Relaxed structures from a DFT study of Ru on Rh's site at the coherent twin boundary on (111) in Rh (Fm-3m)

They can include metastable forms and reference structures, such as a clean host or a free molecule. Learned potentials proposed many of the starting structures, and made any amorphous part.

A guest at one site (Rh191Ru), relaxed in r2SCAN:
192
Lattice="8.0634 -4.6554 0 0 9.3109 0 0 0 35.1183" pbc="T T T"
Rh 4.032 -2.328 -0.002
Rh 6.726 -2.34 -0.002
Ru 0 0 -0.002
Rh 2.674 0 -0.002
Rh 5.376 0 -0.002
Rh 1.337 2.316 -0.002
Rh 4.032 2.328 -0.002
Rh 6.726 2.34 -0.002
Rh 0 4.655 -0.002
Rh 2.688 4.655 -0.002
Rh 5.389 4.655 -0.002
Rh 1.337 6.995 -0.002
Rh 5.372 -3.101 2.195
Rh 1.337 -0.772 2.18
Rh 4.03 -0.775 2.191
Rh 6.72 -0.777 2.191
Rh 0 1.543 2.18
Rh 2.692 1.554 2.195
Rh 5.377 1.553 2.191
Rh 1.344 3.878 2.191
Rh 4.033 3.88 2.191
Rh 6.727 3.884 2.18
Rh 0 6.203 2.195
Rh 2.687 6.208 2.191
Rh 6.72 -3.88 4.386
Rh 2.691 -1.554 4.394
Rh 5.376 -1.552 4.388
Rh 1.343 0.775 4.386
Rh 4.031 0.776 4.388
Rh 6.72 0.776 4.388
Rh 0 3.107 4.394
Rh 2.687 3.103 4.388
Rh 5.372 3.102 4.394
Rh 1.344 5.432 4.388
Rh 4.032 5.431 4.388
Rh 0 7.76 4.386
Rh 4.033 -2.329 6.579
Rh 6.72 -2.328 6.576
Rh 0 0 6.575
Rh 2.687 0 6.576
Rh 5.376 0 6.576
Rh 1.343 2.327 6.576
Rh 4.03 2.327 6.579
Rh 6.72 2.328 6.576
Rh 0 4.657 6.579
Rh 2.688 4.655 6.576
Rh 5.376 4.655 6.576
Rh 1.344 6.984 6.576
Rh 5.375 -3.103 8.775
Rh 1.344 -0.776 8.776
Rh 4.031 -0.776 8.778
Rh 6.719 -0.776 8.778
Rh 0 1.552 8.776
Rh 2.688 1.552 8.775
Rh 5.376 1.552 8.778
Rh 1.344 3.879 8.778
Rh 4.032 3.88 8.778
Rh 6.72 3.88 8.776
Rh 0 6.207 8.775
Rh 2.687 6.207 8.778
Rh 4.032 -2.328 10.978
Rh 6.719 -2.328 10.977
Rh 0 0 10.977
Rh 2.688 0 10.977
Rh 5.376 0 10.977
Rh 1.344 2.328 10.977
Rh 4.032 2.328 10.978
Rh 6.72 2.328 10.977
Rh 0 4.655 10.978
Rh 2.688 4.655 10.977
Rh 5.376 4.656 10.977
Rh 1.344 6.983 10.977
Rh 6.72 -3.88 13.164
Rh 2.688 -1.552 13.165
Rh 5.376 -1.552 13.165
Rh 1.344 0.776 13.164
Rh 4.032 0.776 13.165
Rh 6.72 0.776 13.165
Rh 0 3.104 13.165
Rh 2.688 3.104 13.165
Rh 5.376 3.104 13.165
Rh 1.344 5.431 13.165
Rh 4.032 5.431 13.165
Rh 0 7.759 13.164
Rh 5.376 -3.104 15.361
Rh 1.344 -0.776 15.361
Rh 4.032 -0.776 15.361
Rh 6.72 -0.776 15.361
Rh 0 1.552 15.361
Rh 2.688 1.552 15.361
Rh 5.376 1.552 15.361
Rh 1.344 3.88 15.361
Rh 4.032 3.88 15.361
Rh 6.72 3.88 15.361
Rh 0 6.207 15.361
Rh 2.688 6.207 15.361
Rh 4.032 -2.328 17.557
Rh 6.72 -2.328 17.557
Rh 0 0 17.557
Rh 2.688 0 17.557
Rh 5.376 0 17.557
Rh 1.344 2.328 17.557
Rh 4.032 2.328 17.557
Rh 6.72 2.328 17.557
Rh 0 4.655 17.557
Rh 2.688 4.655 17.557
Rh 5.376 4.655 17.557
Rh 1.344 6.983 17.557
Rh 6.72 -3.88 19.753
Rh 2.688 -1.552 19.753
Rh 5.376 -1.552 19.752
Rh 1.344 0.776 19.753
Rh 4.032 0.776 19.752
Rh 6.72 0.776 19.752
Rh 0 3.104 19.753
Rh 2.688 3.104 19.752
Rh 5.376 3.104 19.753
Rh 1.344 5.431 19.752
Rh 4.032 5.431 19.752
Rh 0 7.759 19.753
Rh 5.376 -3.104 21.949
Rh 1.344 -0.776 21.949
Rh 4.032 -0.776 21.949
Rh 6.72 -0.776 21.949
Rh 0 1.552 21.949
Rh 2.688 1.552 21.949
Rh 5.376 1.552 21.949
Rh 1.344 3.88 21.949
Rh 4.032 3.879 21.949
Rh 6.72 3.88 21.949
Rh 0 6.207 21.949
Rh 2.688 6.207 21.949
Rh 4.032 -2.328 24.136
Rh 6.72 -2.328 24.137
Rh 0 0 24.137
Rh 2.688 0 24.137
Rh 5.376 0 24.136
Rh 1.344 2.328 24.137
Rh 4.032 2.328 24.136
Rh 6.719 2.328 24.137
Rh 0 4.656 24.136
Rh 2.688 4.655 24.136
Rh 5.376 4.655 24.137
Rh 1.344 6.983 24.137
Rh 6.72 -3.88 26.338
Rh 2.688 -1.552 26.338
Rh 5.376 -1.552 26.336
Rh 1.344 0.776 26.338
Rh 4.031 0.776 26.336
Rh 6.719 0.776 26.336
Rh 0 3.104 26.338
Rh 2.687 3.103 26.336
Rh 5.375 3.103 26.338
Rh 1.344 5.432 26.336
Rh 4.032 5.431 26.336
Rh 0 7.759 26.338
Rh 4.03 -2.327 28.535
Rh 6.72 -2.328 28.538
Rh 0 0 28.539
Rh 2.687 0 28.538
Rh 5.376 0 28.538
Rh 1.344 2.327 28.538
Rh 4.033 2.329 28.535
Rh 6.72 2.328 28.538
Rh 0 4.654 28.535
Rh 2.688 4.655 28.538
Rh 5.376 4.656 28.538
Rh 1.343 6.984 28.538
Rh 5.372 -3.102 30.72
Rh 1.343 -0.775 30.728
Rh 4.031 -0.776 30.725
Rh 6.72 -0.776 30.725
Rh 0 1.551 30.728
Rh 2.691 1.554 30.72
Rh 5.376 1.552 30.725
Rh 1.344 3.879 30.725
Rh 4.032 3.88 30.725
Rh 6.72 3.88 30.728
Rh 0 6.204 30.72
Rh 2.687 6.208 30.725
Rh 6.727 -3.884 32.933
Rh 2.692 -1.554 32.919
Rh 5.377 -1.553 32.922
Rh 1.337 0.772 32.933
Rh 4.03 0.775 32.922
Rh 6.72 0.777 32.922
Rh 0 3.108 32.919
Rh 2.687 3.103 32.922
Rh 5.372 3.101 32.919
Rh 1.344 5.433 32.922
Rh 4.033 5.431 32.922
Rh 0 7.768 32.933
